Relaxed structures: P63/mmc MgMoN2(10-10) on Pnnm InS(101)

2 cells of MgMoN2(10-10) on 1 of InS(101), with [1-210] along [10-1]; the film is strained by +2.9% and +1.9% in the plane and −1.0% along its normal. The learned potential PET-MAD placed the film on the substrate, for up to three pairs of terminations. DFT then relaxed up to 6 Å on each side of the interface, with the rest of the substrate held and the rest of the film rigid, and the same atoms of each slab alone.

The interface (32 In, 36 Mg, 36 Mo, 72 N and 32 S atoms), relaxed in r2SCAN+rVV10:
208
Lattice="5.9813 0 0 0 10.6999 0 0 0 60.48" pbc="T T F"
S 3.587 1.556 7.613
S 0.596 3.794 7.571
S 0.738 7.026 7.683
S 3.728 9.033 7.686
In 3.274 6.56 7.82
In 0.283 9.495 7.814
In 1.133 1.46 7.983
In 4.133 3.897 7.979
In 0.435 6.563 10.212
In 3.429 9.486 10.219
S 0.762 1.569 10.579
S 3.756 3.79 10.579
S 3.869 7.008 10.587
S 0.878 9.044 10.584
In 4.206 1.359 10.87
In 1.222 3.999 10.881
In 3.679 6.625 13.145
In 0.689 9.425 13.145
S 4.036 1.636 13.459
S 1.046 3.714 13.459
S 1.173 6.986 13.571
S 4.163 9.064 13.571
In 1.529 1.275 13.885
In 4.52 4.075 13.885
In 1.065 6.625 16.111
In 4.056 9.425 16.111
S 1.422 1.636 16.426
S 4.413 3.714 16.426
S 4.54 6.986 16.538
S 1.549 9.064 16.538
In 4.896 1.275 16.852
In 1.906 4.075 16.852
In 4.432 6.625 19.078
In 1.442 9.425 19.078
S 4.789 1.636 19.393
S 1.798 3.714 19.393
S 1.925 6.986 19.505
S 4.916 9.064 19.505
In 2.282 1.275 19.819
In 5.273 4.075 19.819
In 1.818 6.625 22.045
In 4.809 9.425 22.045
S 2.175 1.636 22.36
S 5.165 3.714 22.36
S 5.292 6.986 22.471
S 2.301 9.064 22.471
In 5.649 1.275 22.786
In 2.658 4.075 22.786
In 2.045 9.354 24.989
In 5.103 6.711 25.097
S 2.558 3.639 25.34
S 5.56 1.637 25.355
S 2.571 6.966 25.457
S 5.521 9.148 25.46
In 3.043 1.136 25.636
In 0.013 4.141 25.591
In 3.148 3.849 28.029
In 2.289 6.883 28.026
S 5.795 3.644 28.116
S 5.66 6.859 28.061
In 5.071 9.282 28.128
In 0.32 1.116 28.192
S 2.841 1.398 28.157
S 2.688 9.189 28.841
Mo 5.729 5.32 30.084
Mo 2.741 5.325 30.189
N 1.229 4.05 30.858
N 4.271 4.038 30.873
N 1.207 6.597 30.873
N 4.252 6.583 30.863
Mg 2.742 8.16 31.387
Mg 2.747 2.61 31.596
Mg 5.732 2.64 31.645
Mg 5.733 8.003 31.634
N 1.247 1.301 32.439
N 4.238 1.298 32.447
N 1.242 9.361 32.439
N 4.245 9.358 32.438
Mo 1.235 5.324 32.52
Mo 4.248 5.319 32.522
Mo 2.744 10.672 33.183
Mo 5.733 10.669 33.18
N 2.743 4.027 33.319
N 5.734 4.027 33.335
N 2.741 6.604 33.317
N 5.732 6.619 33.331
Mg 1.252 2.633 34.09
Mg 4.234 2.632 34.093
Mg 1.266 8.008 34.064
Mg 4.218 8.007 34.064
N 2.742 1.246 34.911
N 5.734 1.245 34.91
N 2.743 9.397 34.908
N 5.733 9.398 34.907
Mo 2.742 5.319 34.957
Mo 5.733 5.324 34.967
Mo 1.247 10.67 35.741
Mo 4.239 10.67 35.741
N 1.247 4.021 35.782
N 4.238 4.022 35.782
N 1.248 6.622 35.78
N 4.236 6.621 35.78
Mg 2.744 2.647 36.587
Mg 5.734 2.647 36.587
Mg 2.741 7.995 36.588
Mg 5.732 7.995 36.588
N 1.249 1.271 37.415
N 4.239 1.271 37.415
Mo 1.247 5.321 37.416
Mo 4.238 5.321 37.416
N 1.246 9.372 37.418
N 4.237 9.372 37.418
N 2.743 4.022 38.25
N 5.734 4.022 38.25
N 2.742 6.621 38.253
N 5.733 6.621 38.253
Mo 2.742 10.671 38.253
Mo 5.733 10.671 38.253
Mg 1.248 2.647 39.079
Mg 4.239 2.647 39.079
Mg 1.246 7.995 39.08
Mg 4.237 7.995 39.08
N 2.744 1.271 39.907
N 5.735 1.271 39.907
Mo 2.743 5.321 39.908
Mo 5.733 5.321 39.908
N 2.741 9.372 39.911
N 5.732 9.372 39.911
N 1.248 4.022 40.742
N 4.238 4.022 40.742
N 1.247 6.621 40.745
N 4.238 6.621 40.745
Mo 1.247 10.671 40.745
Mo 4.238 10.671 40.745
Mg 2.744 2.647 41.572
Mg 5.734 2.647 41.572
Mg 2.741 7.995 41.573
Mg 5.732 7.995 41.573
N 1.249 1.271 42.399
N 4.239 1.271 42.399
Mo 1.247 5.321 42.4
Mo 4.238 5.321 42.4
N 1.246 9.372 42.403
N 4.237 9.372 42.403
N 2.743 4.022 43.234
N 5.734 4.022 43.234
N 2.742 6.621 43.237
N 5.733 6.621 43.237
Mo 2.742 10.671 43.237
Mo 5.733 10.671 43.237
Mg 1.248 2.647 44.064
Mg 4.239 2.647 44.064
Mg 1.246 7.995 44.065
Mg 4.237 7.995 44.065
N 2.744 1.271 44.892
N 5.735 1.271 44.892
Mo 2.743 5.321 44.893
Mo 5.733 5.321 44.893
N 2.741 9.372 44.895
N 5.732 9.372 44.895
N 1.248 4.022 45.727
N 4.238 4.022 45.727
N 1.247 6.621 45.729
N 4.238 6.621 45.729
Mo 1.247 10.671 45.73
Mo 4.238 10.671 45.73
Mg 2.744 2.647 46.556
Mg 5.734 2.647 46.556
Mg 2.741 7.995 46.557
Mg 5.732 7.995 46.557
N 1.249 1.271 47.384
N 4.239 1.271 47.384
Mo 1.247 5.321 47.385
Mo 4.238 5.321 47.385
N 1.246 9.372 47.387
N 4.237 9.372 47.387
N 2.744 4.049 48.211
N 5.735 4.049 48.211
N 2.743 6.595 48.212
N 5.734 6.595 48.212
Mo 2.743 10.671 48.194
Mo 5.734 10.671 48.194
Mg 1.248 2.674 49.045
Mg 4.238 2.674 49.045
Mg 1.247 7.97 49.045
Mg 4.238 7.97 49.045
N 2.743 1.264 49.83
N 5.734 1.264 49.83
N 2.742 9.379 49.83
N 5.733 9.379 49.83
Mo 2.745 5.321 49.939
Mo 5.736 5.321 49.939
Mo 1.248 10.671 50.641
Mo 4.238 10.671 50.641
N 1.246 4.001 50.699
N 4.236 4.001 50.699
N 1.246 6.64 50.701
N 4.237 6.64 50.701
Mg 2.741 2.699 51.517
Mg 5.732 2.699 51.517
Mg 2.742 7.946 51.516
Mg 5.733 7.946 51.516
N 1.247 1.274 52.33
N 4.237 1.274 52.33
N 1.246 9.369 52.332
N 4.237 9.369 52.332
Mo 2.74 10.671 52.937
Mo 5.73 10.671 52.937

The strained slab of P63/mmc MgMoN2(10-10) alone (36 Mg, 36 Mo and 72 N atoms), relaxed in r2SCAN+rVV10:
144
Lattice="5.9813 0 0 0 10.6999 0 0 0 35.84" pbc="T T F"
Mo 2.742 5.31 6.463
Mo 5.733 5.31 6.463
N 1.247 4.03 7.152
N 4.237 4.03 7.152
N 1.247 6.59 7.152
N 4.237 6.59 7.152
Mg 2.742 2.607 7.971
Mg 5.733 2.607 7.971
Mg 2.742 8.014 7.971
Mg 5.733 8.014 7.971
N 1.247 1.291 8.786
N 4.237 1.291 8.786
Mo 1.247 5.31 8.831
Mo 4.237 5.31 8.831
N 1.247 9.329 8.786
N 4.237 9.329 8.786
Mo 2.742 10.66 9.533
Mo 5.733 10.66 9.533
N 2.742 4.031 9.643
N 5.733 4.031 9.643
N 2.742 6.59 9.643
N 5.733 6.59 9.643
Mg 1.247 2.614 10.441
Mg 4.238 2.614 10.441
Mg 1.247 8.006 10.441
Mg 4.237 8.006 10.441
N 2.742 1.238 11.251
N 5.733 1.238 11.251
Mo 2.742 5.311 11.293
Mo 5.733 5.311 11.293
N 2.742 9.382 11.251
N 5.733 9.382 11.251
N 1.247 4.01 12.111
N 4.238 4.01 12.111
N 1.247 6.611 12.111
N 4.237 6.611 12.111
Mo 1.247 10.66 12.086
Mo 4.237 10.66 12.086
Mg 2.743 2.636 12.928
Mg 5.734 2.636 12.928
Mg 2.741 7.984 12.929
Mg 5.732 7.984 12.929
N 1.248 1.26 13.756
N 4.239 1.26 13.756
Mo 1.247 5.311 13.757
Mo 4.238 5.311 13.757
N 1.246 9.361 13.76
N 4.236 9.361 13.76
N 2.743 4.011 14.591
N 5.733 4.011 14.591
N 2.742 6.61 14.594
N 5.733 6.61 14.594
Mo 2.742 10.66 14.594
Mo 5.733 10.66 14.594
Mg 1.248 2.636 15.421
Mg 4.239 2.636 15.421
Mg 1.246 7.984 15.422
Mg 4.236 7.984 15.422
N 2.744 1.26 16.248
N 5.734 1.26 16.248
Mo 2.742 5.311 16.249
Mo 5.733 5.311 16.249
N 2.741 9.361 16.252
N 5.731 9.361 16.252
N 1.247 4.011 17.084
N 4.238 4.011 17.084
N 1.247 6.61 17.086
N 4.237 6.61 17.086
Mo 1.247 10.66 17.086
Mo 4.237 10.66 17.086
Mg 2.743 2.636 17.913
Mg 5.734 2.636 17.913
Mg 2.741 7.984 17.914
Mg 5.732 7.984 17.914
N 1.248 1.26 18.741
N 4.239 1.26 18.741
Mo 1.247 5.311 18.742
Mo 4.238 5.311 18.742
N 1.246 9.361 18.744
N 4.236 9.361 18.744
N 2.743 4.011 19.576
N 5.733 4.011 19.576
N 2.742 6.61 19.579
N 5.733 6.61 19.579
Mo 2.742 10.66 19.579
Mo 5.733 10.66 19.579
Mg 1.248 2.636 20.405
Mg 4.239 2.636 20.405
Mg 1.246 7.984 20.406
Mg 4.236 7.984 20.406
N 2.744 1.26 21.233
N 5.734 1.26 21.233
Mo 2.742 5.311 21.234
Mo 5.733 5.311 21.234
N 2.741 9.361 21.236
N 5.731 9.361 21.236
N 1.247 4.011 22.068
N 4.238 4.011 22.068
N 1.247 6.61 22.071
N 4.237 6.61 22.071
Mo 1.247 10.66 22.071
Mo 4.237 10.66 22.071
Mg 2.743 2.636 22.897
Mg 5.734 2.636 22.897
Mg 2.741 7.984 22.898
Mg 5.732 7.984 22.898
N 1.248 1.26 23.725
N 4.239 1.26 23.725
Mo 1.247 5.311 23.726
Mo 4.238 5.311 23.726
N 1.246 9.361 23.728
N 4.236 9.361 23.728
Mo 2.743 10.66 24.535
Mo 5.734 10.66 24.535
N 2.744 4.038 24.552
N 5.734 4.038 24.552
N 2.743 6.584 24.554
N 5.734 6.584 24.554
Mg 1.247 2.663 25.386
Mg 4.238 2.663 25.386
Mg 1.247 7.959 25.386
Mg 4.238 7.959 25.386
N 2.742 1.253 26.171
N 5.733 1.253 26.171
N 2.741 9.368 26.171
N 5.732 9.368 26.171
Mo 2.745 5.311 26.28
Mo 5.736 5.311 26.28
N 1.245 3.99 27.04
N 4.236 3.99 27.04
N 1.246 6.63 27.042
N 4.236 6.63 27.042
Mo 1.247 10.66 26.982
Mo 4.238 10.66 26.982
Mg 2.741 2.688 27.859
Mg 5.732 2.688 27.859
Mg 2.742 7.936 27.858
Mg 5.733 7.936 27.858
N 1.246 1.263 28.671
N 4.237 1.263 28.671
N 1.246 9.358 28.673
N 4.236 9.358 28.673
Mo 2.739 10.661 29.278
Mo 5.73 10.661 29.278
